Relaxed structures from a DFT study of an ordered monolayer of the thiol C11H22S (R-SH → RS* + H*, R = undec-10-enyl, H* on a surface anion) on bare Cu2O(111)

They can include metastable forms, forms that only their symmetry keeps from distorting, and reference structures, such as a clean host or a free molecule. Many lattices were held, and may come from another functional. Learned potentials proposed many of the starting structures, and made any amorphous part.

A slab (33 C, 32 Cu, 66 H, 16 O and 3 S atoms), relaxed in rev-vdW-DF2 with the first 24 atoms held:
150
Lattice="0 10.3618 0 -5.9824 0 0 0 0 42" pbc="T T F"
O -2.482 1.739 1
O -5.474 6.92 1
Cu -1.04 2.603 1.627
Cu -4.031 7.784 1.627
Cu -2.604 0.077 1.687
Cu -3.858 2.662 1.716
Cu -5.595 5.258 1.687
Cu -0.867 7.843 1.716
O -5.477 3.472 2.111
O -2.486 8.653 2.111
Cu -2.011 4.684 2.224
Cu -5.002 9.865 2.224
O -0.15 0.395 3.472
O -3.141 5.576 3.472
Cu -5.933 3.676 3.914
Cu -2.941 8.857 3.914
Cu -4.649 1.229 4.211
Cu -1.657 1.218 4.158
Cu -4.649 6.399 4.158
Cu -1.658 6.41 4.211
Cu -3.211 3.872 4.253
Cu -0.219 9.053 4.253
O -3.14 2.11 4.836
O -0.149 7.291 4.836
O -0.27 3.857 5.758
O -3.208 9.02 5.77
Cu -4.722 4.705 6.436
Cu -0.24 2.127 6.501
Cu -1.789 4.705 6.456
Cu -3.251 7.297 6.466
Cu -4.691 9.874 6.513
Cu -1.709 9.904 6.458
Cu -3.201 2.05 6.693
Cu -0.242 7.241 6.696
O -0.21 0.375 7.196
O -3.263 5.598 7.212
O -3.279 2.019 8.557
O -0.335 7.165 8.571
Cu -4.799 3.109 8.705
Cu -3.17 0.173 8.796
Cu -1.717 3.118 8.787
H -1.125 7.695 8.846
H -0.247 5.132 8.895
Cu -0.336 0.85 9.011
Cu -4.651 7.99 8.957
Cu -3.209 5.267 9.06
O -0.226 4.209 9.247
O -2.902 8.721 9.263
H -2.777 8.697 10.236
Cu -5.87 9.624 10.924
S -0.896 1.208 11.069
S -3.126 4.572 11.103
Cu -4.339 6.361 11.161
H -0.754 4.909 11.388
H -4.534 1.787 11.493
H -5.64 3.104 11.91
H -1.643 6.372 11.879
C -5.484 2.018 12.002
C -1.629 5.273 11.953
S -4.996 8.128 12.205
H -2.562 8.583 12.172
C -3.409 8.88 12.817
H -3.497 9.976 12.752
H -1.578 3.716 13.448
C -1.603 4.821 13.409
H -5.44 0.47 13.517
C -5.449 1.575 13.464
H -5.456 5.145 13.625
H -3.31 1.838 13.66
H -2.545 5.123 13.907
H -0.397 1.891 13.974
H -0.461 6.513 14.117
C -4.23 2.14 14.2
H -4.25 3.245 14.155
C -0.408 5.41 14.16
C -3.162 8.429 14.249
H -3.08 7.326 14.277
H -1.021 8.783 14.288
H -1.993 10.165 14.812
H -4.051 8.683 14.857
C -1.918 9.062 14.873
C -0.299 4.97 15.617
H -4.104 0.584 15.707
C -4.135 1.69 15.66
H -0.224 3.868 15.677
H -1.996 1.964 15.844
H -4.158 5.344 15.768
H -5.056 1.986 16.2
H -1.229 5.238 16.157
H -2.948 3.373 16.319
C -5.083 5.608 16.32
H -5.165 6.71 16.252
C -1.75 8.637 16.33
C -2.917 2.268 16.382
H -1.674 7.533 16.385
H -5.601 8.98 16.486
H -2.669 8.901 16.892
H -0.607 0.005 16.953
C -0.544 9.263 17.024
C -2.8 1.85 17.85
C -4.929 5.202 17.784
H -2.763 0.746 17.92
H -4.854 4.1 17.857
H -2.802 5.554 17.895
H -0.662 2.134 18.002
H -5.847 5.479 18.339
H -3.717 2.156 18.392
H -3.783 6.943 18.368
C -1.576 2.45 18.544
H -1.609 3.552 18.453
C -3.715 5.841 18.455
C -0.429 8.851 18.49
H -0.382 7.747 18.559
H -4.277 9.129 18.693
H -1.356 9.146 19.022
H -5.231 0.196 19.094
C -5.205 9.457 19.202
C -3.539 5.456 19.924
H -1.4 5.64 19.893
C -1.438 2.066 20.018
H -3.539 4.354 20.021
H -1.447 0.964 20.118
H -5.276 2.233 20.056
H -2.217 7.113 20.429
H -0.118 3.719 20.547
H -4.403 5.813 20.516
C -2.239 6.012 20.518
H -2.315 2.429 20.587
C -0.151 2.619 20.647
C -5.125 9.092 20.684
H -5.147 7.992 20.8
H -2.983 9.222 20.833
H -3.807 0.38 21.221
H -0.041 9.469 21.209
C -3.864 9.647 21.359
C -1.999 5.609 21.941
C -5.945 2.236 22.085
H -2.143 4.545 22.171
H -0.115 1.176 22.329
H -1.449 7.503 22.735
C -3.774 9.318 22.819
H -5.436 4.144 22.868
C -1.607 6.435 22.916
C -5.594 3.079 23.061
H -3.951 8.268 23.085
H -3.314 0.893 23.555
C -3.493 10.199 23.783
H -1.429 6.076 23.931
H -5.454 2.733 24.087
H -3.431 9.9 24.831

A slab (33 C, 32 Cu, 66 H, 16 O and 3 S atoms), relaxed in rev-vdW-DF2 with the first 24 atoms held:
150
Lattice="0 10.3618 0 -5.9824 0 0 0 0 42" pbc="T T F"
O -2.482 1.739 1
O -5.474 6.92 1
Cu -1.04 2.603 1.627
Cu -4.031 7.784 1.627
Cu -2.604 0.077 1.687
Cu -3.858 2.662 1.716
Cu -5.595 5.258 1.687
Cu -0.867 7.843 1.716
O -5.477 3.472 2.111
O -2.486 8.653 2.111
Cu -2.011 4.684 2.224
Cu -5.002 9.865 2.224
O -0.15 0.395 3.472
O -3.141 5.576 3.472
Cu -5.933 3.676 3.914
Cu -2.941 8.857 3.914
Cu -4.649 1.229 4.211
Cu -1.657 1.218 4.158
Cu -4.649 6.399 4.158
Cu -1.658 6.41 4.211
Cu -3.211 3.872 4.253
Cu -0.219 9.053 4.253
O -3.14 2.11 4.836
O -0.149 7.291 4.836
O -0.28 3.846 5.755
O -3.205 9.047 5.763
Cu -4.721 4.71 6.384
Cu -1.808 4.706 6.419
Cu -0.242 2.115 6.5
Cu -3.264 7.324 6.462
Cu -4.686 9.884 6.535
Cu -1.705 9.925 6.46
Cu -3.211 2.06 6.697
Cu -0.259 7.324 6.703
O -0.206 0.377 7.224
O -3.272 5.607 7.172
H -0.224 4.922 8.274
O -3.307 2.038 8.563
O -0.375 7.511 8.572
Cu -4.836 3.098 8.715
Cu -3.117 0.201 8.817
Cu -1.745 3.138 8.817
Cu -4.557 8.073 8.944
H -2.074 8.378 8.941
Cu -0.389 0.92 9.02
Cu -3.243 5.291 9.025
O -0.244 4.334 9.068
H -0.538 6.673 9.058
O -2.868 8.799 9.36
S -1.002 1.408 11.05
Cu -0.301 9.708 10.98
S -3.16 4.627 11.079
Cu -4.427 6.384 11.054
H -0.792 5.027 11.368
H -4.607 1.821 11.467
H -2.895 8.718 11.838
H -5.621 3.207 11.905
C -1.681 5.362 11.931
H -1.728 6.461 11.866
C -5.537 2.111 11.982
S -5.262 8.13 12.002
C -3.687 8.94 12.571
H -3.84 10.03 12.559
C -5.518 1.663 13.441
H -1.622 3.79 13.411
C -1.639 4.895 13.384
H -5.555 0.558 13.492
H -3.37 1.854 13.61
H -5.487 5.195 13.588
H -2.573 5.198 13.894
H -0.449 2.016 13.956
H -3.246 7.344 13.956
C -3.365 8.445 13.973
H -1.228 8.83 13.986
H -4.259 3.286 14.128
C -0.432 5.468 14.131
H -0.473 6.572 14.092
C -4.272 2.181 14.165
H -2.213 10.192 14.538
H -4.236 8.643 14.626
C -2.122 9.09 14.584
C -4.17 1.718 15.62
H -0.252 3.918 15.642
C -0.316 5.021 15.586
H -4.157 0.612 15.659
H -4.169 5.374 15.72
H -2.026 1.954 15.778
C -1.932 8.652 16.034
H -1.238 5.298 16.135
H -1.858 7.547 16.078
H -5.079 2.028 16.173
H -5.159 6.746 16.223
H -5.78 8.983 16.161
C -2.934 2.273 16.328
H -2.947 3.379 16.268
C -5.086 5.643 16.282
H -2.841 8.913 16.612
H -0.772 0.009 16.653
C -0.714 9.267 16.715
C -4.921 5.224 17.743
C -2.809 1.849 17.793
H -4.861 4.121 17.807
H -2.787 5.543 17.837
H -2.788 0.745 17.86
H -0.667 2.102 17.922
H -0.538 7.739 18.237
C -0.578 8.844 18.177
H -3.715 2.168 18.344
H -5.828 5.51 18.31
H -3.742 6.942 18.331
H -4.424 9.12 18.328
H -1.588 3.532 18.389
C -3.69 5.839 18.408
C -1.57 2.428 18.476
H -1.493 9.143 18.726
H -5.365 0.178 18.784
C -5.337 9.437 18.869
H -1.366 5.594 19.818
C -1.419 2.037 19.947
H -5.257 2.175 19.947
C -3.506 5.438 19.872
H -1.445 0.936 20.043
H -3.52 4.335 19.958
C -5.21 9.041 20.34
H -2.155 7.071 20.386
H -5.231 7.938 20.431
H -3.067 9.187 20.386
H -2.282 2.413 20.529
H -0.067 3.666 20.471
H -4.359 5.8 20.477
C -2.191 5.969 20.459
C -0.114 2.566 20.559
H -3.879 0.315 20.892
H -0.105 9.407 20.906
C -3.921 9.576 20.978
C -1.935 5.541 21.873
C -5.884 2.161 21.987
H -2.089 4.475 22.088
H -0.071 1.101 22.22
C -3.748 9.174 22.412
H -3.893 8.107 22.631
H -1.351 7.414 22.689
H -5.32 4.048 22.784
C -1.518 6.346 22.854
C -5.496 2.983 22.966
H -3.269 0.713 23.227
C -3.422 10.006 23.405
H -1.327 5.965 23.86
H -5.339 2.621 23.984
H -3.294 9.65 24.43

A slab (33 C, 32 Cu, 66 H, 16 O and 3 S atoms), relaxed in rev-vdW-DF2 with the first 24 atoms held:
150
Lattice="0 10.3618 0 -5.9824 0 0 0 0 42" pbc="T T F"
O -2.482 1.739 1
O -5.474 6.92 1
Cu -1.04 2.603 1.627
Cu -4.031 7.784 1.627
Cu -2.604 0.077 1.687
Cu -3.858 2.662 1.716
Cu -5.595 5.258 1.687
Cu -0.867 7.843 1.716
O -5.477 3.472 2.111
O -2.486 8.653 2.111
Cu -2.011 4.684 2.224
Cu -5.002 9.865 2.224
O -0.15 0.395 3.472
O -3.141 5.576 3.472
Cu -5.933 3.676 3.914
Cu -2.941 8.857 3.914
Cu -4.649 1.229 4.211
Cu -1.657 1.218 4.158
Cu -4.649 6.399 4.158
Cu -1.658 6.41 4.211
Cu -3.211 3.872 4.253
Cu -0.219 9.053 4.253
O -3.14 2.11 4.836
O -0.149 7.291 4.836
O -0.221 3.82 5.765
O -3.246 9.051 5.779
Cu -0.27 2.055 6.43
Cu -4.686 4.751 6.415
Cu -1.711 4.717 6.497
Cu -1.736 9.848 6.535
Cu -4.73 9.904 6.531
Cu -3.187 7.362 6.581
Cu -3.338 2.182 6.676
Cu -0.156 7.237 6.689
O -3.202 5.615 7.224
O -0.259 0.358 7.264
O -3.526 2.442 8.485
O -0.159 7.144 8.549
Cu -1.73 2.928 8.675
H -5.202 3.073 8.694
Cu -0.067 5.289 8.669
Cu -1.682 8.251 8.749
Cu -0.316 0.574 9.147
O -0.004 3.497 9.148
Cu -3.331 5.242 9.078
Cu -4.585 7.963 9.155
Cu -3.337 0.79 9.302
S -3.094 9.169 10.068
H -0.66 6.81 10.572
Cu -4.564 2.613 10.92
S -3.273 4.399 11.074
S -5.87 0.88 11.244
H -1.329 5.582 11.241
O -0.781 6.379 11.445
H -2.233 1.25 11.719
H -1.334 2.766 11.777
C -2.625 8.831 11.837
H -4.415 6.372 11.901
H -2.35 7.768 11.854
H -1.701 9.412 11.997
C -1.298 1.712 12.086
C -3.948 5.507 12.391
H -4.658 8.654 12.514
H -5.832 4.512 12.698
H -3.975 10.258 12.707
C -3.734 9.188 12.803
H -3.075 5.852 12.972
C -4.964 4.831 13.301
C -1.192 1.585 13.601
H -3.333 1.764 13.836
H -4.532 3.922 13.753
H -1.094 0.52 13.882
H -5.713 6.754 13.922
H -0.269 2.085 13.953
H -2.452 3.278 14.033
C -2.416 2.201 14.28
C -3.433 8.894 14.278
C -5.412 5.801 14.394
H -3.269 7.812 14.439
H -1.489 5.186 14.642
H -2.502 9.403 14.592
H -5.537 8.91 14.743
H -4.746 0.112 14.912
H -4.546 6.031 15.048
C -4.613 9.394 15.117
C -0.578 5.295 15.263
H -0.34 4.286 15.649
C -2.459 2.026 15.797
H -4.61 2.2 15.944
H -2.411 0.949 16.049
H -1.076 7.248 16.047
H -3.745 3.723 16.166
H -1.559 2.484 16.251
C -3.712 2.646 16.417
C -0.857 6.234 16.435
C -4.538 9.193 16.629
H -2.951 5.8 16.8
H -4.46 8.115 16.869
H -0.696 9.325 16.872
H -5.839 0.504 17.039
H -5.914 6.331 17.037
H -3.621 9.667 17.031
C -5.773 9.793 17.306
C -1.991 5.788 17.354
H -1.822 4.736 17.657
C -3.808 2.481 17.932
H -5.956 2.73 18.047
H -3.801 1.406 18.19
H -5.039 4.225 18.263
H -2.268 7.709 18.311
H -2.903 2.909 18.407
C -5.049 3.149 18.526
C -2.104 6.655 18.606
C -5.829 9.654 18.826
H -1.994 9.83 18.915
H -4.198 6.35 19.089
H -1.135 6.635 19.143
H -5.78 8.584 19.108
H -1.149 0.995 19.168
H -4.936 10.128 19.275
C -1.113 10.278 19.414
C -3.207 6.216 19.566
H -3.104 5.134 19.767
C -5.163 3.004 20.043
H -1.304 3.475 20.174
H -5.268 1.938 20.314
H -0.214 4.867 20.326
H -4.22 3.341 20.515
C -0.349 3.807 20.625
H -3.439 0.051 20.75
H -3.299 8.06 20.713
C -3.17 6.98 20.895
C -1.26 10.081 20.926
H -1.124 9.004 21.142
H -2.162 6.844 21.338
C -2.599 0.158 21.449
H -0.452 0.243 21.472
C -4.201 6.511 21.873
C -0.451 3.742 22.121
H -4.181 5.439 22.1
H -2.555 3.557 22.304
H -5.14 8.363 22.288
C -5.11 7.286 22.47
C -2.846 0.629 22.673
H -5.486 3.804 22.673
C -1.59 3.64 22.81
H -3.856 0.902 22.987
H -5.838 6.878 23.175
H -2.048 0.759 23.409
H -1.603 3.624 23.902

A slab (32 Cu and 16 O atoms), relaxed in rev-vdW-DF2 with the first 24 atoms held:
48
Lattice="0 10.3618 0 -5.9824 0 0 0 0 42" pbc="T T F"
O -2.482 1.739 1
O -5.474 6.92 1
Cu -1.04 2.603 1.627
Cu -4.031 7.784 1.627
Cu -2.604 0.077 1.687
Cu -3.858 2.662 1.716
Cu -5.595 5.258 1.687
Cu -0.867 7.843 1.716
O -5.477 3.472 2.111
O -2.486 8.653 2.111
Cu -2.011 4.684 2.224
Cu -5.002 9.865 2.224
O -0.15 0.395 3.472
O -3.141 5.576 3.472
Cu -5.933 3.676 3.914
Cu -2.941 8.857 3.914
Cu -4.649 1.229 4.211
Cu -1.657 1.218 4.158
Cu -4.649 6.399 4.158
Cu -1.658 6.41 4.211
Cu -3.211 3.872 4.253
Cu -0.219 9.053 4.253
O -3.14 2.11 4.836
O -0.149 7.291 4.836
O -0.277 3.876 5.752
O -3.274 9.028 5.755
Cu -0.243 2.107 6.356
Cu -4.716 4.748 6.366
Cu -1.75 9.869 6.435
Cu -1.773 4.719 6.487
Cu -3.265 7.318 6.512
Cu -4.746 9.906 6.5
Cu -3.457 2.189 6.697
Cu -0.328 7.316 6.687
O -0.276 0.403 7.156
O -3.249 5.589 7.215
Cu -1.368 1.232 8.48
O -4.022 2.364 8.512
O -0.531 7.408 8.543
Cu -4.347 5.518 8.781
Cu -4.895 8.233 8.949
Cu -2.053 8.407 8.928
Cu -3.706 0.58 8.969
Cu -5.586 3.229 9.08
Cu -2.516 3.255 9.148
Cu -0.757 5.675 9.15
O -3.52 9.246 9.587
O -1.049 4.036 9.879

A slab (11 C, 16 Cu, 22 H, 8 O and 1 S atoms), relaxed in rev-vdW-DF2 with the first 12 atoms held:
58
Lattice="2.9912 -5.1809 0 2.9912 5.1809 0 0 0 42" pbc="T T F"
O 3.5 1.739 1
Cu 1.951 -2.578 1.627
Cu 3.378 0.077 1.687
Cu 2.124 2.662 1.716
O 3.496 -1.709 2.111
Cu 0.98 -0.497 2.224
O 2.842 -4.786 3.472
Cu 3.041 -1.505 3.914
Cu 1.334 1.229 4.211
Cu 4.325 1.218 4.158
Cu 2.772 3.872 4.253
O 2.842 2.11 4.836
O 2.776 -1.361 5.777
Cu 2.756 -3.091 6.469
Cu 1.28 -0.515 6.506
Cu 4.273 -0.491 6.486
Cu 2.683 2.02 6.687
O 2.781 -4.806 7.195
O 2.541 1.849 8.531
Cu 4.256 2.581 8.821
Cu 2.635 0.041 8.905
Cu 5.809 0.29 9.083
O 2.783 -1.734 9.552
Cu 2.009 3.231 9.756
H 2.632 -1.703 10.522
S 5.193 -0.215 11.102
H 2.021 0.933 11.694
H 1.191 -1.446 11.816
C 0.606 -0.614 12.243
C 1.494 0.57 12.6
H 0.864 1.409 12.953
H 3.11 4.17 13.149
H 4.01 1.662 13.225
H 3.121 -0.664 13.311
C 2.507 0.18 13.681
C 3.436 1.316 14.106
H 2.83 2.18 14.446
H 1.962 -0.199 14.567
H 2.927 -2.786 14.81
H 4.996 0.032 14.881
C 4.399 0.903 15.22
C 2.349 -3.164 15.676
H 1.749 -2.305 16.039
H 3.815 0.542 16.09
H 0.941 0.736 16.428
H 1.887 3.051 16.471
C 3.31 -3.601 16.782
C 4.209 -2.47 17.284
H 3.58 -1.597 17.544
H 2.724 -4.005 17.629
H 2.744 1.492 18.255
C 2.059 2.322 18.508
H 1.78 -2.564 19.08
C 2.834 3.475 19.07
C 1.159 -1.689 19.293
H 5.234 -0.81 19.306
H 1.372 1.936 19.288
H 1.663 -0.814 19.709

A slab (11 C, 16 Cu, 22 H, 8 O and 1 S atoms), relaxed in rev-vdW-DF2 with the first 12 atoms held:
58
Lattice="2.9912 -5.1809 0 2.9912 5.1809 0 0 0 42" pbc="T T F"
O 3.5 1.739 1
Cu 1.951 -2.578 1.627
Cu 3.378 0.077 1.687
Cu 2.124 2.662 1.716
O 3.496 -1.709 2.111
Cu 0.98 -0.497 2.224
O 2.842 -4.786 3.472
Cu 3.041 -1.505 3.914
Cu 1.334 1.229 4.211
Cu 4.325 1.218 4.158
Cu 2.772 3.872 4.253
O 2.842 2.11 4.836
O 2.755 -1.356 5.785
Cu 2.763 -3.066 6.544
Cu 1.279 -0.49 6.535
Cu 4.245 -0.502 6.542
Cu 2.758 2.102 6.67
O 5.756 0.373 7.222
O 2.616 2.109 8.502
Cu 4.083 -2.148 8.986
Cu 2.573 0.346 9.022
Cu 5.554 0.376 9.098
Cu 4.111 2.92 9.205
O 2.608 -1.336 9.863
H 2.846 -1.247 10.815
S 4.911 0.507 11.126
H 1.802 1.516 11.659
H 0.837 -0.807 11.868
C 0.302 0.07 12.271
C 1.26 1.216 12.579
H 3.665 -3.083 12.901
H 5.789 -0.262 13.199
H 3.762 2.312 13.22
H 2.875 -0.02 13.322
C 2.258 0.831 13.674
C 3.182 1.971 14.099
H 2.571 2.834 14.43
H 1.7 0.463 14.557
H 2.67 -2.131 14.778
H 4.733 0.69 14.897
C 4.141 1.569 15.22
C 2.099 -2.495 15.654
H 1.505 -1.629 16.012
H 3.555 1.228 16.097
H 3.689 -3.768 16.405
H 4.637 -1.456 16.424
C 3.068 -2.922 16.757
C 3.968 -1.785 17.242
H 3.339 -0.909 17.492
H 2.489 -3.32 17.612
H 2.502 2.188 18.229
C 1.819 3.023 18.471
H 1.54 -1.861 19.04
C 2.596 4.183 19.015
C 0.921 -0.982 19.24
H 4.998 -0.097 19.236
H 4.123 -2.532 19.257
H 1.426 -0.1 19.642

A slab (11 C, 16 Cu, 22 H, 8 O and 1 S atoms), relaxed in rev-vdW-DF2 with the first 12 atoms held:
58
Lattice="2.9912 -5.1809 0 2.9912 5.1809 0 0 0 42" pbc="T T F"
O 3.5 1.739 1
Cu 1.951 -2.578 1.627
Cu 3.378 0.077 1.687
Cu 2.124 2.662 1.716
O 3.496 -1.709 2.111
Cu 0.98 -0.497 2.224
O 2.842 -4.786 3.472
Cu 3.041 -1.505 3.914
Cu 1.334 1.229 4.211
Cu 4.325 1.218 4.158
Cu 2.772 3.872 4.253
O 2.842 2.11 4.836
O 2.779 -1.358 5.774
Cu 2.765 -3.082 6.473
Cu 1.286 -0.513 6.512
Cu 4.272 -0.491 6.489
Cu 2.713 2.023 6.689
O 2.78 -4.8 7.184
O 2.626 1.857 8.531
Cu 4.327 2.636 8.798
Cu 2.725 0.033 8.87
Cu 2.954 -4.97 9.05
O 2.847 -1.719 9.633
Cu 2.021 3.221 9.798
H 2.558 -1.6 10.565
H 3.907 1.056 11.014
S 2.851 4.764 11.128
C 4.543 0.692 11.84
H 2.093 -3.615 12.246
H 3.159 -0.831 12.522
H 2.024 1.403 12.572
C 3.68 0.063 12.923
C 2.648 1.076 13.427
H 4.312 -0.299 13.756
H 3.177 1.984 13.78
H 3.154 -3.189 14.198
H 1.171 -0.321 14.167
C 1.742 0.552 14.54
C 3.764 -3.559 15.046
H 4.345 -2.683 15.399
H 2.358 0.183 15.383
H 5.264 0.261 15.838
H 4.231 2.561 15.764
C 2.839 -4.026 16.169
C 1.865 -2.939 16.621
H 2.444 -2.042 16.917
H 3.447 -4.351 17.036
H 3.274 1.014 17.46
H 2.511 3.441 17.549
C 3.956 1.824 17.783
C 3.136 2.994 18.344
H 4.579 1.398 18.593
H 0.854 -1.395 18.661
H 3.462 -1.631 18.919
C 2.278 2.614 19.514
C 3.986 -2.23 19.671
H 2.772 2.019 20.294
H 3.417 -2.524 20.555

A slab (16 Cu and 8 O atoms), relaxed in rev-vdW-DF2 with the first 12 atoms held:
24
Lattice="2.9912 -5.1809 0 2.9912 5.1809 0 0 0 42" pbc="T T F"
O 3.5 1.739 1
Cu 1.951 -2.578 1.627
Cu 3.378 0.077 1.687
Cu 2.124 2.662 1.716
O 3.496 -1.709 2.111
Cu 0.98 -0.497 2.224
O 2.842 -4.786 3.472
Cu 3.041 -1.505 3.914
Cu 1.334 1.229 4.211
Cu 4.325 1.218 4.158
Cu 2.772 3.872 4.253
O 2.842 2.11 4.836
O 2.752 -1.393 5.765
Cu 1.252 -0.471 6.391
Cu 4.267 -0.541 6.45
Cu 2.774 -3.107 6.511
Cu 2.819 1.864 6.693
O 5.734 0.345 7.192
O 2.821 1.454 8.535
Cu 3.063 4.311 8.628
Cu 4.323 -2.737 9.049
Cu 2.72 -0.344 9.031
Cu 4.348 2.346 9.106
O 2.824 -2.005 9.777
